Relaxed structures: AgTiSnS4

A uniaxial stress strained AgTiSnS4 along [001]. Positive strain is tensile. Indices refer to the conventional cell of the ordered crystal (Imma). The atoms and the rest of the lattice relaxed, so that the only stress is the imposed one.

AgTiSnS4 (Imma), relaxed in r2SCAN (VASP):
{"group": "Imma", "cell": {"a": 7.261, "b": 7.644, "c": 10.756}, "sites": [["Ag", "4e", 0, 0.25, 0.6371], ["S", "8h", 0, 0.0281, 0.2427], ["S", "8i", 0.2472, 0.25, 0.0238], ["Sn", "4a", 0, 0, 0], ["Ti", "4c", 0.25, 0.25, 0.25]]}

AgTiSnS4 (Imma), relaxed in PBEsol (GPAW):
{"group": "Imma", "cell": {"a": 7.153, "b": 7.572, "c": 10.682}, "sites": [["Ag", "4e", 0, 0.25, 0.637], ["S", "8h", 0, 0.0264, 0.2436], ["S", "8i", 0.2494, 0.25, 0.4756], ["Sn", "4a", 0, 0, 0], ["Ti", "4c", 0.25, 0.25, 0.25]]}

AgTiSnS4 (Imma), -2% uniaxial strain along [001], relaxed in r2SCAN (VASP):
{"group": "Imma", "cell": {"a": 7.303, "b": 7.726, "c": 10.541}, "sites": [["Ag", "4e", 0, 0.25, 0.3599], ["S", "8h", 0, 0.0314, 0.7542], ["S", "8i", 0.2442, 0.25, 0.9798], ["Sn", "4a", 0, 0, 0], ["Ti", "4d", 0.25, 0.25, 0.75]]}

AgTiSnS4 (Imma), -2% uniaxial strain along [001], relaxed in PBEsol (GPAW):
{"group": "Imma", "cell": {"a": 7.194, "b": 7.655, "c": 10.469}, "sites": [["Ag", "4e", 0, 0.25, 0.3599], ["S", "8h", 0, 0.0297, 0.7532], ["S", "8i", 0.2474, 0.25, 0.9793], ["Sn", "4a", 0, 0, 0], ["Ti", "4d", 0.25, 0.25, 0.75]]}

AgTiSnS4 (Imma), -1% uniaxial strain along [001], relaxed in r2SCAN (VASP):
{"group": "Imma", "cell": {"a": 7.282, "b": 7.685, "c": 10.649}, "sites": [["Ag", "4e", 0, 0.25, 0.6386], ["S", "8h", 0, 0.0298, 0.2442], ["S", "8i", 0.2457, 0.25, 0.022], ["Sn", "4a", 0, 0, 0], ["Ti", "4c", 0.25, 0.25, 0.25]]}

AgTiSnS4 (Imma), -1% uniaxial strain along [001], relaxed in PBEsol (GPAW):
{"group": "Imma", "cell": {"a": 7.173, "b": 7.614, "c": 10.575}, "sites": [["Ag", "4e", 0, 0.25, 0.6385], ["S", "8h", 0, 0.0281, 0.2452], ["S", "8i", 0.249, 0.25, 0.0226], ["Sn", "4a", 0, 0, 0], ["Ti", "4c", 0.25, 0.25, 0.25]]}

AgTiSnS4 (Imma), +1% uniaxial strain along [001], relaxed in r2SCAN (VASP):
{"group": "Imma", "cell": {"a": 7.241, "b": 7.603, "c": 10.864}, "sites": [["Ag", "4e", 0, 0.25, 0.6357], ["S", "8h", 0, 0.0265, 0.2412], ["S", "8i", 0.2486, 0.25, 0.0255], ["Sn", "4a", 0, 0, 0], ["Ti", "4c", 0.25, 0.25, 0.25]]}

AgTiSnS4 (Imma), +1% uniaxial strain along [001], relaxed in PBEsol (GPAW):
{"group": "Imma", "cell": {"a": 7.133, "b": 7.53, "c": 10.789}, "sites": [["Ag", "4e", 0, 0.25, 0.6355], ["S", "8h", 0, 0.0246, 0.2421], ["S", "8i", 0.2479, 0.25, 0.4738], ["Sn", "4a", 0, 0, 0], ["Ti", "4c", 0.25, 0.25, 0.25]]}

AgTiSnS4 (Imma), +2% uniaxial strain along [001], relaxed in r2SCAN (VASP):
{"group": "Imma", "cell": {"a": 7.221, "b": 7.562, "c": 10.972}, "sites": [["Ag", "4e", 0, 0.25, 0.6343], ["S", "8h", 0, 0.0248, 0.2398], ["S", "8i", 0.25, 0.25, 0.4728], ["Sn", "4a", 0, 0, 0], ["Ti", "4c", 0.25, 0.25, 0.25]]}

AgTiSnS4 (Imma), +2% uniaxial strain along [001], relaxed in PBEsol (GPAW):
{"group": "Imma", "cell": {"a": 7.113, "b": 7.488, "c": 10.896}, "sites": [["Ag", "4e", 0, 0.25, 0.6342], ["S", "8h", 0, 0.0229, 0.2407], ["S", "8i", 0.2464, 0.25, 0.4721], ["Sn", "4a", 0, 0, 0], ["Ti", "4c", 0.25, 0.25, 0.25]]}

AgTiSnS4 (Imma), +2% uniaxial strain along [001], other dimensions held, relaxed in r2SCAN (VASP):
{"group": "Imma", "cell": {"a": 7.261, "b": 7.644, "c": 10.972}, "sites": [["Ag", "4e", 0, 0.25, 0.6349], ["S", "8h", 0, 0.0267, 0.2407], ["S", "8i", 0.2486, 0.25, 0.0267], ["Sn", "4a", 0, 0, 0], ["Ti", "4c", 0.25, 0.25, 0.25]]}

AgTiSnS4 (Imma), +2% uniaxial strain along [001], other dimensions held, relaxed in PBEsol (GPAW):
{"group": "Imma", "cell": {"a": 7.153, "b": 7.572, "c": 10.896}, "sites": [["Ag", "4e", 0, 0.25, 0.6347], ["S", "8h", 0, 0.0248, 0.2416], ["S", "8i", 0.248, 0.25, 0.4727], ["Sn", "4a", 0, 0, 0], ["Ti", "4c", 0.25, 0.25, 0.25]]}
